Relaxed structures from a DFT study of an adlayer of SiH3 on Ni/Si-terminated NiSi(111)

They can include metastable forms and reference structures, such as a clean host or a free molecule. Learned potentials proposed many of the starting structures, and made any amorphous part.

A slab (H36Ni42Si60), relaxed in rev-vdW-DF2 with the first 51 atoms held:
138
Lattice="12.2077 0 0 -3.6401 9.4845 0 0 0 25" pbc="T T F"
Si 10.925 0.632 6
Si 5.643 3.794 6
Si 0.36 6.955 6
Ni 10.224 2.833 6.214
Ni 4.942 5.995 6.214
Ni -0.341 9.156 6.214
Si 5.426 0.475 6.349
Si 0.144 3.637 6.349
Si 7.069 6.798 6.349
Si 1.746 1.488 6.425
Si 8.671 4.65 6.425
Si 3.389 7.811 6.425
Ni 3.874 2.291 6.56
Ni -1.409 5.453 6.56
Ni 5.516 8.614 6.56
Si 8.455 1.331 6.774
Si 3.172 4.492 6.774
Si -2.11 7.654 6.774
Ni 6.365 2.25 7.511
Ni 1.083 5.412 7.511
Ni 8.008 8.573 7.511
Ni -0.119 1.743 7.78
Ni 6.806 4.905 7.78
Ni 1.523 8.066 7.78
Si 9.998 2.662 8.517
Si 4.716 5.824 8.517
Si -0.567 8.985 8.517
Ni 2.372 1.702 8.731
Ni 9.297 4.863 8.731
Ni 4.015 8.025 8.731
Si 6.102 0.357 8.942
Si 4.499 2.505 8.866
Si 0.82 3.518 8.942
Si -0.783 5.667 8.866
Si 7.745 6.68 8.942
Si 6.142 8.828 8.866
Ni 8.229 1.16 9.077
Ni 2.947 4.321 9.077
Ni -2.336 7.483 9.077
Si 0.603 0.2 9.291
Si 7.528 3.361 9.291
Si 2.246 6.522 9.291
Ni 10.721 1.119 10.028
Ni 5.438 4.28 10.028
Ni 0.156 7.441 10.028
Ni 4.236 0.612 10.296
Ni -1.046 3.773 10.296
Ni 5.879 6.934 10.296
Si 2.147 1.531 11.033
Si 9.072 4.692 11.033
Si 3.789 7.854 11.033
Ni 6.737 0.584 11.209
Ni 1.467 3.698 11.183
Ni 8.366 6.893 11.221
Si 8.876 1.35 11.42
Si -0.09 5.538 11.443
Si -1.693 7.689 11.392
Si 6.819 8.707 11.443
Si 3.591 4.5 11.453
Ni 2.02 6.307 11.546
Si 5.09 2.372 11.594
Ni 7.274 3.162 11.614
Ni -3.243 9.466 11.565
Si 6.567 5.37 11.743
Si -0.365 2.226 11.787
Si 1.372 8.565 11.782
Ni 2.911 0.06 12.576
Ni 9.733 3.137 12.664
Ni 4.459 6.332 12.651
Ni -1.956 5.695 12.758
Ni 5.043 8.931 12.894
Ni 3.19 2.729 13.235
Si 1.046 3.681 13.418
Si 6.618 0.361 13.51
Si 8.145 6.44 13.469
Si 0.992 0.656 13.705
Ni 7.535 8.863 13.681
Si 2.543 6.506 13.847
Si -1.013 7.585 13.797
Ni 5.691 2.51 13.919
Si 7.854 3.319 13.917
Ni 0.398 5.807 13.852
Ni 6.301 5.177 13.963
Ni 1.149 8.371 14.05
Si 9.531 1.235 14.097
Ni -0.585 2.209 14.09
Si 4.149 4.565 14.255
Si 5.827 7.419 14.476
Si 3.985 0.971 14.55
Si -1.366 4.348 14.575
Si -2.994 7.936 14.967
H 1.397 0.171 15.129
H 3.458 7.195 15.215
H 7.759 8.893 15.211
Si 2.427 2.876 15.423
H 6.054 5.265 15.48
H 1.153 8.313 15.61
H 1.533 4.041 15.721
Si 2.874 8.589 15.731
Si 7.578 4.608 15.818
H 4.348 9.287 15.964
H 1.619 1.765 16.088
Si 6.076 2.05 16.081
Si 0.469 6.075 16.116
H 8.263 5.864 16.203
H 5.874 0.517 16.306
Si -0.308 1.895 16.297
H 7.57 1.972 16.359
H 3.552 2.917 16.425
H 9.237 7.662 16.422
Si 9.132 0.897 16.514
H 1.821 6.457 16.61
H -0.46 7.12 16.629
H 6.554 9.329 16.582
H 10.309 2.047 16.828
Si 3.781 4.897 16.759
Si 3.382 0.425 16.947
H 0.002 0.543 16.864
H 6.833 3.932 16.925
H 4.001 6.366 16.897
H -1.451 9.02 16.923
Si 10.208 4.566 17.028
H 0.195 4.907 17.03
Si 6.162 7.383 17.004
H 8.878 3.838 17.162
H 2.77 8.16 17.166
H 0.189 2.861 17.315
H 5.484 2.316 17.434
H 4.946 4.245 17.406
H 6.189 5.946 17.434
H -2.265 5.975 17.431
H 7.517 7.84 17.453
H 2.615 4.602 17.645
H 0.825 9.102 17.587
H 8.656 0.99 17.938
H 3.08 1.536 17.903
H 5.129 8.018 17.875
H -1.29 3.917 18.163
